Relaxed structures: amorphous SiO2/HfO2 with an oxide layer of 75% Zr and 25% Ba

Each slab has the added oxide between SiO2 below and HfO2 above. Learned potentials melted, quenched and relaxed it. DFT then relaxed only its middle, for up to 12 steps.

A slab (Ba2Hf24O110Si24Zr6), relaxed in r2SCAN:
166
Lattice="10.5 0 0 0 10.5 0 0 0 29" pbc="T T F"
O 9.397 2.346 5.066
O 0.727 4.237 5.1
O 8.346 4.826 5.073
O 1.41 1.772 5.536
Si 9.644 3.925 5.468
O 10.32 10.194 5.557
O 3.377 3.662 5.744
O 6.551 6.678 5.68
Si 10.37 1.303 5.852
Si 1.814 3.294 5.946
O 2.364 9.515 6.061
Si 7.235 5.285 6.19
O 6.019 4.172 6.335
O 4.699 8.564 6.285
Si 0.819 9.331 6.512
O 4.219 6.012 6.605
Si 4.443 4.417 6.727
Si 5.361 7.169 6.672
O 0.429 7.787 6.84
O 9.6 4.135 7.055
Si 3.451 9.07 7.189
O 9.992 1.498 7.434
O 1.483 3.366 7.544
O 7.773 5.666 7.699
O 6.497 2.121 8.04
O 2.749 7.837 8.027
O 0.869 9.965 8.012
Si 0.24 4.218 8.174
Si 1.226 7.245 8.189
O 5.928 7.349 8.2
O 4.053 10.207 8.192
O 4.112 3.984 8.252
O 0.948 5.666 8.285
Si 10.428 0.563 8.687
Si 7.201 6.653 8.895
O 8.379 7.699 9.274
O 0.491 7.935 9.442
O 9.268 10.137 9.403
Si 6.334 1.973 9.547
O 10.066 3.657 9.503
Si 3.954 3.78 9.812
Si 9.572 8.593 9.819
Si 4.402 10.26 9.792
O 0.717 1.201 9.928
O 5.817 0.466 10.118
O 2.556 3.009 10.077
O 7.784 2.167 10.416
O 5.267 3.01 10.364
O 6.685 6.205 10.404
O 3.214 0.544 10.543
Si 8.984 3.242 10.623
O 3.617 5.184 10.57
O 4.31 8.85 10.64
Si 2.065 1.633 10.725
O 8.43 4.628 11.155
O 1.301 6.454 11.411
O 9.839 8.591 11.443
O 9.807 2.573 11.819
Si 7.356 5.62 11.771
Si 2.745 5.757 11.786
Si 3.549 8.535 12.033
Si 0.684 7.834 12.06
O 1.931 8.881 12.07
O 1.864 1.832 12.307
O 3.696 6.949 12.355
Ba 8.473 0.608 12.67
O 8.202 6.626 12.748
O 6.297 4.89 12.779
O 2.383 4.693 12.956
Zr 0.635 3.262 13.185
O 4.179 9.199 13.366
O 0.107 7.472 13.54
O 10.03 4.883 13.597
O 4.494 3.181 13.664
Si 9.44 6.342 13.81
Si 5.994 3.751 13.896
O 7.175 2.671 14.101
O 10.287 1.788 14.253
Ba 3.429 0.899 14.405
O 6.62 8.486 14.653
Hf 3.355 4.452 14.837
Zr 4.69 7.988 15.017
O 1.712 3.309 15.071
O 3.482 6.38 15.071
O 5.665 4.394 15.411
O 8.954 6.569 15.355
O 5.796 1.187 16.019
Zr 0.265 2.175 16.142
Zr 7.464 2.358 16.177
O 9.165 3.651 16.184
Hf 7.561 7.74 16.185
O 1.719 0.704 16.308
O 8.922 0.978 16.353
O 4.322 9.34 16.411
O 5.816 6.842 16.459
O 3.474 4.242 16.962
Hf 5.309 5.068 17.384
O 7.466 9.289 17.506
O 7.14 3.967 17.649
Hf 5.507 10.481 17.584
Hf 9.194 4.972 17.692
O 0.585 3.879 17.792
O 7.879 6.594 17.941
O 0.314 6.399 18.039
O 0.178 9.356 18.116
Hf 1.872 0.113 18.203
O 3.832 1.004 18.188
O 0.184 1.401 18.186
O 7.184 1.372 18.191
O 3.852 6.373 18.202
Zr 2.076 5.295 18.345
Zr 8.982 0.102 18.39
O 5.23 3.835 19.169
O 2.44 8.971 19.192
O 5.507 9.008 19.166
O 9.026 3.881 19.401
Hf 0.205 7.827 19.529
Hf 7.346 7.78 19.549
Hf 3.839 2.45 19.634
Hf 0.295 2.788 19.623
Hf 7.12 2.827 19.554
Hf 3.979 7.771 19.625
O 2.215 3.823 19.706
O 8.869 9.117 19.783
O 1.97 1.301 20.002
O 9.034 1.419 20.062
O 1.986 6.586 20.053
O 5.712 6.61 20.112
O 9.112 6.647 20.133
O 5.582 1.491 20.152
O 0.314 2.548 21.71
O 3.82 2.544 21.708
O 7.32 2.546 21.709
O 0.313 7.799 21.723
O 3.819 7.796 21.72
O 7.321 7.798 21.722
O 0.321 0.019 21.909
O 3.822 0.017 21.906
O 7.323 0.018 21.909
O 0.322 5.272 21.916
O 3.822 5.271 21.912
O 7.324 5.271 21.914
Hf 2.072 1.133 22.191
Hf 5.573 1.132 22.192
Hf 9.071 1.136 22.194
Hf 2.072 6.385 22.206
Hf 5.574 6.384 22.205
Hf 9.072 6.388 22.209
Hf 0.322 3.796 23.297
Hf 3.822 3.795 23.294
Hf 7.323 3.795 23.297
Hf 0.321 9.052 23.304
Hf 3.822 9.051 23.301
Hf 7.322 9.05 23.303
O 2.071 2.502 23.662
O 5.572 2.501 23.663
O 9.07 2.503 23.669
O 2.075 4.943 23.728
O 5.572 4.942 23.727
O 9.074 4.944 23.729
O 2.069 7.756 23.676
O 5.571 7.755 23.677
O 9.069 7.756 23.684
O 2.073 10.198 23.722
O 5.571 10.198 23.723
O 9.072 10.199 23.725

A slab (Ba2Hf24O110Si24Zr6), relaxed in r2SCAN:
166
Lattice="10.5 0 0 0 10.5 0 0 0 29" pbc="T T F"
O 9.19 0.723 5.114
O 6.332 1.3 5.093
O 3.861 0.31 5.257
O 1.359 10.039 5.34
O 3.289 8.157 5.52
O 3.444 5.372 5.673
Si 7.74 1.018 5.868
Si 4.929 1.329 5.947
Si 2.856 9.693 5.903
Si 10.483 0.13 5.985
O 4.402 2.863 6.027
Si 3.821 6.833 6.299
O 5.456 6.79 6.317
Si 3.469 4.04 6.623
O 7.414 4.981 6.586
O 7.447 10.14 6.65
O 1.947 3.514 6.672
O 8.003 7.577 6.683
O 9.841 3.925 6.821
O 0.426 1.409 6.855
O 7.867 2.301 6.854
O 9.927 9.384 6.859
Si 6.879 6.454 7.011
Si 0.567 2.962 7.247
Si 8.284 3.799 7.282
Si 8.409 9.022 7.288
O 5.157 0.792 7.481
O 3.045 9.826 7.533
O 3.082 6.84 7.778
O 3.98 4.497 8.128
O 5.314 8.679 8.301
Si 4.472 10.071 8.306
O 6.716 6.516 8.63
O 0.556 2.949 8.865
O 8.104 3.951 8.874
Si 3.464 5.809 8.925
O 8.279 9.181 8.88
O 10.403 0.331 9.205
Si 5.763 7.573 9.479
O 4.359 0.085 9.824
Si 0.614 1.654 9.849
O 2.179 5.443 9.799
Si 9.55 9.586 9.789
O 4.52 6.568 9.875
O 2.144 1.36 10.164
Si 7.737 3.646 10.45
O 10.35 8.341 10.395
O 7.761 2.031 10.755
Si 3.239 0.442 10.916
O 6.212 8.239 10.862
O 6.274 4.137 10.993
O 8.887 10.152 11.171
O 10.334 1.831 11.296
O 8.914 4.218 11.414
Si 2.321 5.379 11.399
O 2.575 9.518 11.353
Si 8.83 1.207 11.644
O 3.716 4.642 11.77
O 1.083 4.451 11.862
O 2.219 6.879 11.993
O 3.746 1.287 12.181
Si 5.287 4.744 12.159
Si 10.075 4.792 12.37
O 9.836 6.361 12.434
Zr 9.872 8.26 12.36
Si 2.515 8.393 12.521
O 5.772 6.188 12.602
Zr 5.941 8.184 12.935
O 8.111 8.613 13.145
O 6.034 10.334 13.081
O 8.725 1.056 13.223
O 3.88 8.37 13.367
O 1.127 8.773 13.358
O 5.314 3.816 13.588
Zr 4.939 1.281 13.815
O 10.167 4.21 13.895
Ba 0.786 1.641 14.089
O 7.633 3.748 14.617
Hf 7.725 10.212 14.56
Si 6.215 4.45 14.891
O 3.549 0.626 15.006
O 6.43 8.627 15.021
O 6.508 1.256 15.179
O 6.26 6.007 15.229
O 9.314 6.397 15.239
Si 10.169 5.047 15.335
O 9.139 1.063 15.785
O 1.218 5.394 15.777
O 8.858 9.026 15.803
O 2.154 2.866 15.949
Zr 7.684 7.245 16.097
Ba 2.222 8.027 16.084
Zr 7.828 2.505 16.175
O 5.722 3.715 16.277
O 1.091 0.08 16.433
O 9.52 3.992 16.404
Zr 2.787 1.183 16.819
Hf 9.789 10.084 17.266
Hf 2.025 4.323 17.38
O 7.977 5.849 17.738
O 7.415 0.459 17.785
O 4.504 0.588 17.763
O 4.264 8.336 17.898
O 7.254 8.252 17.874
O 0.218 8.399 17.855
O 3.694 2.978 18.004
O 7.572 3.158 18.148
O 3.616 5.528 18.071
O 0.595 3.091 18.167
Hf 5.362 4.232 18.242
O 0.703 5.595 18.394
Hf 5.822 9.67 18.354
Hf 9.389 4.44 18.513
O 2.218 0.723 18.918
O 9.594 0.625 19.051
O 5.803 5.81 19.401
Hf 4.098 7.112 19.416
Hf 7.649 1.566 19.484
Hf 7.563 7 19.501
Hf 0.322 7.252 19.517
Hf 4.021 1.641 19.595
Hf 0.687 1.807 19.647
O 5.869 0.494 19.903
O 5.618 3.04 19.874
O 9.21 5.808 19.937
O 2.25 7.83 19.969
O 5.77 8.3 20.025
O 9.265 2.983 20.053
O 9.142 8.317 20.067
O 2.359 2.93 20.179
O 0.511 1.803 21.693
O 4.008 1.803 21.695
O 7.51 1.803 21.694
O 0.512 7.054 21.698
O 4.009 7.053 21.698
O 7.507 7.055 21.698
O 0.509 4.324 21.886
O 4.009 4.325 21.891
O 7.51 4.325 21.889
O 0.509 9.574 21.889
O 4.012 9.577 21.887
O 7.508 9.575 21.892
Hf 2.258 3.207 22.179
Hf 5.759 3.208 22.179
Hf 9.259 3.207 22.178
Hf 2.26 8.457 22.182
Hf 5.758 8.456 22.184
Hf 9.259 8.457 22.183
Hf 0.51 0.542 23.275
Hf 4.011 0.542 23.276
Hf 7.51 0.54 23.277
Hf 0.51 5.79 23.277
Hf 4.009 5.791 23.28
Hf 7.509 5.791 23.278
O 5.76 1.825 23.646
O 9.259 1.827 23.647
O 2.258 1.831 23.651
O 2.257 4.639 23.705
O 5.76 4.636 23.708
O 9.26 4.638 23.706
O 2.259 7.081 23.654
O 5.756 7.076 23.654
O 9.259 7.078 23.652
O 2.261 9.891 23.704
O 5.758 9.885 23.713
O 9.26 9.887 23.709

A slab (Ba2Hf24O110Si24Zr6), relaxed in r2SCAN:
166
Lattice="10.5 0 0 0 10.5 0 0 0 29" pbc="T T F"
O 3.067 4.83 5.115
O 5.625 4.54 5.235
O 4.667 7.1 5.183
O 2.52 8.545 5.31
O 5.421 1.825 5.495
O 1.335 2.779 5.524
Si 4.436 5.567 5.629
O 0.04 7.7 5.645
O 4.965 9.688 5.628
O 0.708 10.421 5.567
O 9.241 5.176 5.755
Si 4.02 8.399 5.919
O 3.071 0.876 6.016
O 7.597 3.036 5.994
Si 1.106 8.886 6.027
Si 1.522 1.25 6.13
Si 5.995 3.208 6.1
Si 2.011 4.146 6.157
Si 4.64 0.647 6.261
Si 10.241 6.297 6.423
O 1.077 5.396 6.611
Si 8.636 4.002 6.725
O 4.352 5.691 7.25
O 9.753 3.099 7.466
O 2.792 3.655 7.51
O 3.855 8.33 7.549
O 5.402 3.393 7.624
O 1.115 1.322 7.675
O 1.316 8.785 7.654
O 5.012 0.699 7.845
O 9.558 6.74 7.842
O 7.817 4.798 7.881
Si 4.153 4.334 8.109
Si 10.461 2.067 8.483
Si 2.661 8.774 8.571
Si 8.626 5.834 8.81
O 2.753 10.306 9.014
Si 4.196 0.473 9.239
O 9.508 1.652 9.676
O 1.186 3.159 9.688
O 3.908 4.357 9.684
O 9.656 4.928 9.698
O 7.591 6.634 9.721
O 2.684 7.693 9.7
O 3.815 1.869 9.913
O 4.922 9.899 10.196
O 1.713 5.631 10.325
Si 2.992 3.173 10.379
Si 0.536 4.567 10.443
O 9.746 9.888 10.658
Si 9.205 0.839 11.08
Si 2.086 7.1 11.143
O 0.573 7.751 11.119
Si 7.254 7.015 11.267
O 5.83 7.762 11.321
Si 4.735 8.932 11.507
O 7.676 0.914 11.559
Si 9.892 8.627 11.675
O 8.402 8.046 11.753
O 2.804 3.257 11.914
O 3.36 8.112 11.912
O 0.198 4.327 12.005
O 7.246 5.813 12.312
O 10.087 1.235 12.444
O 1.929 6.298 12.697
O 5.13 9.949 12.721
Si 0.625 5.412 13.168
O 10.266 9.193 13.157
Zr 6.588 0.728 13.271
O 9.833 6.306 13.472
Si 9.941 0.181 13.712
O 6.269 2.577 13.81
Ba 2.25 2.271 14.108
O 8.383 0.174 14.242
Zr 7.968 6.074 14.199
Ba 3.978 6.846 14.341
O 0.986 4.594 14.524
O 7.199 7.874 14.601
O 6.175 5.098 14.807
O 2.767 9.474 14.799
O 0.449 0.432 14.911
O 8.406 3.912 14.868
Si 6.761 3.598 15.002
O 6.025 0.043 15.234
Zr 7.588 9.303 15.801
Hf 4.179 10.039 16.042
Zr 10.097 4.412 16.128
O 9.092 6.192 16.128
Zr 1.116 9.214 16.05
O 1.935 7.333 16.172
O 3.769 1.627 16.38
O 6.335 2.947 16.401
O 9.532 8.804 16.381
O 0.941 2.797 16.514
O 4.898 8.156 16.505
O 2.404 10.136 17.282
O 8.896 3.768 17.694
O 7.271 8.623 17.696
Hf 2.019 1.691 17.751
Hf 5.451 1.953 17.831
O 0.496 5.492 17.822
O 4.033 5.676 17.913
Zr 9.116 7.281 17.918
O 4.95 10.458 17.934
O 0.133 0.485 17.955
Hf 2.195 6.74 18.026
O 7.501 1.005 18.085
O 7.297 6.17 18.146
Hf 5.54 7.291 18.245
Hf 9.288 1.975 18.545
O 0.709 8.122 18.456
O 3.58 2.708 18.712
O 3.486 8.022 18.944
O 0.802 2.704 19.114
O 5.943 3.45 19.154
Hf 4.114 4.487 19.546
Hf 7.505 4.676 19.52
O 8.996 8.701 19.506
Hf 7.312 9.929 19.471
Hf 0.231 4.505 19.626
Hf 0.263 9.773 19.558
Hf 4.03 9.822 19.612
O 5.784 8.595 19.774
O 2.173 0.266 19.928
O 2.167 5.468 19.905
O 9.224 5.936 19.924
O 9.166 0.606 20.097
O 5.651 0.683 20.113
O 8.985 3.315 20.077
O 5.639 5.816 20.057
O 0.416 4.666 21.695
O 3.913 4.664 21.696
O 7.413 4.665 21.694
O 0.415 9.916 21.693
O 3.913 9.915 21.694
O 7.415 9.915 21.691
O 0.416 1.943 21.887
O 3.915 1.942 21.888
O 7.414 1.942 21.887
O 0.416 7.193 21.888
O 3.915 7.191 21.891
O 7.416 7.192 21.887
Hf 2.164 0.829 22.178
Hf 5.664 0.829 22.177
Hf 9.165 0.83 22.176
Hf 2.164 6.078 22.18
Hf 5.665 6.078 22.179
Hf 9.165 6.079 22.178
Hf 0.416 3.414 23.277
Hf 3.915 3.414 23.279
Hf 7.415 3.414 23.278
Hf 0.415 8.666 23.278
Hf 3.916 8.665 23.278
Hf 7.416 8.665 23.275
O 9.163 9.959 23.648
O 2.166 2.267 23.702
O 5.665 2.269 23.702
O 9.164 2.267 23.701
O 2.162 4.709 23.654
O 5.664 4.71 23.653
O 9.165 4.708 23.651
O 2.165 7.518 23.703
O 5.666 7.52 23.701
O 9.165 7.518 23.703
O 2.163 9.96 23.651
O 5.666 9.96 23.65

A slab (Ba2Hf24O110Si24Zr6), relaxed in r2SCAN:
166
Lattice="10.5 0 0 0 10.5 0 0 0 29" pbc="T T F"
O 4.816 9.271 5.112
O 5.303 1.534 5.238
O 2.946 6.941 5.335
O 7.318 10.379 5.323
O 1.127 8.597 5.426
O 5.71 4.229 5.539
Si 5.718 0.02 5.685
O 1.994 0.681 5.755
O 5.503 6.865 5.82
Si 4.252 7.87 5.828
O 0.053 6.23 5.902
O 7.854 5.862 6.038
Si 1.434 7.113 6.021
O 9.991 10.393 6.029
Si 5.011 2.874 6.12
O 3.381 3.003 6.086
O 0.699 2.908 6.195
Si 8.499 0.38 6.335
O 8.59 2.023 6.313
Si 6.28 5.552 6.326
Si 1.025 9.971 6.254
Si 2.096 2.129 6.511
Si 9.253 5.872 6.87
Si 9.8 2.844 7.042
O 5.594 0.103 7.309
O 3.852 8.416 7.294
O 9.397 4.352 7.409
O 1.685 7.072 7.64
O 5.571 2.79 7.665
O 1.512 9.627 7.784
O 8.112 10.235 7.778
O 6.005 5.307 7.927
O 2.183 1.842 8.116
O 9.069 6.907 8.133
Si 2.499 8.381 8.176
O 10.091 1.973 8.379
Si 6.66 10.375 8.49
Si 5.738 3.947 8.803
Si 0.991 1.88 9.23
O 5.939 9.091 9.247
O 0.169 5.141 9.269
O 7.213 4.151 9.567
Si 9.81 6.48 9.554
O 6.914 0.909 9.72
O 2.801 8.382 9.747
O 1.573 3.138 10.081
O 4.772 3.962 10.144
O 2.413 5.806 10.213
O 0.356 7.562 10.168
O 0.826 0.675 10.324
O 6.396 6.769 10.338
Si 1.241 4.676 10.376
Si 7.294 5.428 10.607
Si 1.919 7.318 10.609
O 8.767 6.057 10.704
Si 6.198 8.34 10.688
Si 7.48 0.351 11.196
O 7.543 9.197 11.158
O 8.945 1.039 11.506
Ba 3.983 1.014 11.621
Si 0.03 0.768 11.79
Si 5.105 4.316 11.822
O 0.631 4.843 11.832
O 5.011 8.46 11.825
O 6.693 4.756 11.953
O 6.4 0.808 12.247
O 2.116 7.548 12.179
O 4.309 5.633 12.382
O 0.853 1.983 12.497
O 4.809 3.058 12.71
O 0.102 9.949 12.704
Zr 3.917 7.31 13.248
O 9.885 7.483 13.284
Zr 0.699 6.009 13.425
Si 9.883 9 13.862
Si 1.495 2.32 14.001
O 2.803 1.292 14.105
O 8.364 9.528 14.221
Ba 7.338 1.898 14.277
O 1.908 3.87 14.282
O 2.292 6.582 14.537
O 5.301 7.469 14.789
O 10.275 5.036 14.883
O 0.325 1.76 15.003
O 0.285 9.027 15.218
O 5.809 10.458 15.237
Zr 6.839 8.689 15.334
O 3.421 9.068 15.338
O 7.23 4.454 15.43
Zr 3.859 0.584 15.675
O 4.898 2.384 15.834
Hf 5.358 4.232 16.033
O 8.021 7.228 16.023
Zr 1.754 5.106 16.131
Hf 8.848 5.437 16.229
O 3.861 5.61 16.255
Hf 3.976 7.68 16.583
O 0.27 6.539 16.72
Hf 0.438 1.817 16.962
O 1.997 3.239 17.023
Zr 0.342 8.499 17.124
O 2.452 0.479 17.222
O 9.66 3.388 17.161
O 5.671 8.69 17.25
O 10.058 0.057 17.402
O 5.874 4.375 17.84
O 2.314 8.077 17.773
O 2.088 5.39 18.223
O 8.863 5.502 18.284
O 9.171 8.467 18.405
O 4.46 7.036 18.867
O 8.486 1.739 19.006
O 0.869 1.877 19.015
Hf 2.211 3.486 19.106
Hf 9.134 3.556 19.157
Hf 2.391 0.379 19.31
Hf 5.746 8.692 19.283
Hf 9.217 10.46 19.297
O 3.447 1.987 19.435
Hf 5.71 5.397 19.464
Hf 2.397 6.743 19.539
Hf 9.058 6.897 19.634
O 6.946 7.082 19.605
O 0.525 7.164 19.769
O 3.936 9.538 19.863
O 7.385 9.698 19.905
O 0.579 9.886 19.925
O 0.398 4.209 19.968
O 7.439 4.359 20.013
O 3.822 4.688 19.972
O 2.188 0.53 21.561
O 5.684 0.526 21.562
O 9.188 0.525 21.567
O 2.19 5.779 21.569
O 5.686 5.776 21.571
O 9.185 5.775 21.571
O 9.189 3.248 21.762
O 2.183 3.253 21.763
O 5.684 3.252 21.763
O 2.184 8.504 21.766
O 5.686 8.498 21.761
O 9.185 8.5 21.758
Hf 0.434 9.616 22.048
Hf 3.937 9.613 22.049
Hf 7.435 9.614 22.048
Hf 0.435 4.364 22.056
Hf 3.934 4.366 22.056
Hf 7.437 4.365 22.053
Hf 2.185 1.776 23.148
Hf 5.683 1.778 23.146
Hf 9.186 1.779 23.149
Hf 2.185 7.029 23.153
Hf 5.686 7.027 23.153
Hf 9.186 7.032 23.15
O 0.443 0.483 23.521
O 3.937 0.483 23.52
O 7.428 0.486 23.518
O 0.442 5.736 23.525
O 3.936 5.733 23.53
O 7.437 5.735 23.526
O 0.433 2.923 23.581
O 3.931 2.923 23.577
O 7.437 2.925 23.573
O 0.431 8.176 23.575
O 3.937 8.173 23.574
O 7.436 8.177 23.574

A slab (Ba2Hf24O110Si24Zr6), relaxed in r2SCAN:
166
Lattice="10.5 0 0 0 10.5 0 0 0 29" pbc="T T F"
O 3.835 1.949 5.206
O 5.42 7.312 5.205
O 4.566 9.791 5.288
O 7.179 9.641 5.366
O 4.214 4.76 5.453
O 2.009 0.063 5.639
O 2.869 7.014 5.744
O 0.617 8.298 5.696
O 9.753 10.49 5.698
Si 3.579 0.453 5.849
O 0.619 5.64 5.832
Si 5.799 8.831 5.771
Si 4.319 6.324 5.948
O 7.817 1.751 6.055
Si 3.627 3.347 6.052
Si 8.202 0.136 6.178
O 2.006 3.444 6.229
Si 0.658 9.84 6.194
O 9.778 3.491 6.34
Si 1.352 7.005 6.292
Si 0.667 4.243 6.662
Si 8.435 2.931 7.04
O 3.978 0.544 7.427
O 4.425 3.103 7.447
O 5.976 8.555 7.364
O 7.401 4.099 7.563
O 4.625 6.351 7.551
O 0.725 9.852 7.803
O 8.092 10.269 7.773
O 1.272 7.04 7.926
Si 4.677 1.736 8.286
O 0.771 4.534 8.261
O 8.822 2.155 8.407
Si 5.634 7.336 8.377
O 6.238 1.427 8.61
Si 7.788 0.97 8.821
O 6.863 6.361 8.826
Si 7.2 4.802 9.006
Si 1.167 5.94 9.097
Si 0.816 9.963 9.393
O 0.36 0.995 9.705
O 3.87 1.685 9.702
O 4.819 7.624 9.747
O 6 4.108 9.82
O 8.568 4.594 9.849
O 2.546 6.169 9.922
O 2.358 9.954 9.971
O 10.375 8.898 10.145
O 0.022 6.31 10.165
O 7.96 0.551 10.351
Si 3.131 0.683 10.721
Si 3.824 6.758 10.737
O 0.161 3.307 10.979
Si 0.511 1.733 11.129
Si 10.074 7.593 11.108
Si 9.227 4.024 11.192
Si 5.598 4.353 11.391
O 4.347 5.383 11.411
O 8.427 7.374 11.371
O 2.043 1.544 11.622
O 4.183 0.033 11.798
Si 8.326 1.23 11.759
O 8.241 2.857 11.806
O 3.608 7.829 11.947
O 5.382 2.893 11.999
O 9.912 0.976 12.087
O 6.75 5.308 12.06
O 9.268 5.113 12.393
Si 8.019 6.214 12.457
O 0.189 7.694 12.553
Si 3.846 9.184 12.807
O 7.412 0.672 12.927
Zr 5.464 1.413 13.412
O 2.547 9.56 13.621
O 5.142 9.326 13.772
O 7.924 6.754 13.96
O 0.145 3.353 14.126
O 3.868 2.512 14.176
Ba 9.003 9.335 14.156
O 6.584 2.832 14.42
Zr 8.696 2.993 14.639
Ba 0.544 6.07 14.607
O 0.681 0.774 14.661
Zr 1.848 2.43 14.745
O 5.456 0.818 15.44
Hf 1.725 9.785 15.442
O 0.391 8.451 15.473
O 8.597 4.646 15.567
O 2.395 4.223 15.77
O 5.705 4.978 15.791
O 7.001 8.343 15.838
Zr 5.077 3.159 15.865
Hf 7.323 6.176 15.899
Zr 5.231 9.417 15.924
O 8.679 1.647 16.041
O 3.365 8.386 16.078
O 2.717 1.219 16.154
O 8.875 6.721 17.288
O 6.398 2.562 17.47
O 1.21 6.397 17.591
Hf 7.864 1.081 17.737
Hf 2.339 4.63 17.711
O 6.332 6.822 17.652
O 1.415 9.923 17.706
O 9.069 9.874 17.66
O 6.494 9.983 17.704
O 1.228 2.839 17.805
O 3.961 10.039 17.753
O 3.909 3.218 17.899
Zr 2.692 8.031 18.047
Hf 7.846 8.275 18.026
Hf 2.628 1.196 18.145
O 3.683 6.072 18.236
O 9.306 1.418 19.087
O 9.346 4.627 19.13
Hf 10.308 6.372 19.092
Hf 5.433 2.825 19.24
Hf 10.482 9.897 19.182
Hf 10.465 3.041 19.349
Hf 5.326 6.519 19.281
Hf 5.213 9.999 19.326
O 9.316 8.13 19.47
O 4.095 8.229 19.485
O 4.093 1.254 19.577
O 1.315 8.201 19.649
O 1.29 1.09 19.75
O 6.654 1.178 19.702
O 1.394 4.696 19.69
O 6.131 4.675 19.704
O 6.612 8.252 19.748
O 0.149 2.93 21.391
O 5.395 2.946 21.39
O 0.153 6.433 21.392
O 5.398 6.436 21.39
O 0.146 9.939 21.386
O 5.397 9.934 21.383
O 2.674 2.94 21.59
O 7.923 2.939 21.585
O 2.676 6.437 21.586
O 7.928 6.434 21.579
O 2.674 9.938 21.578
O 7.92 9.935 21.589
Hf 1.558 1.187 21.872
Hf 6.811 1.188 21.871
Hf 1.561 4.688 21.877
Hf 6.807 4.688 21.875
Hf 1.561 8.188 21.87
Hf 6.81 8.183 21.871
Hf 4.144 2.939 22.976
Hf 9.395 2.935 22.973
Hf 4.146 6.438 22.975
Hf 9.394 6.434 22.973
Hf 4.144 9.937 22.966
Hf 9.397 9.935 22.971
O 0.188 1.183 23.345
O 5.437 1.189 23.338
O 0.187 4.683 23.347
O 5.438 4.691 23.35
O 0.188 8.19 23.339
O 5.438 8.188 23.342
O 2.997 1.186 23.397
O 8.248 1.188 23.399
O 2.997 4.691 23.407
O 8.246 4.688 23.401
O 2.997 8.191 23.396
O 8.248 8.181 23.399
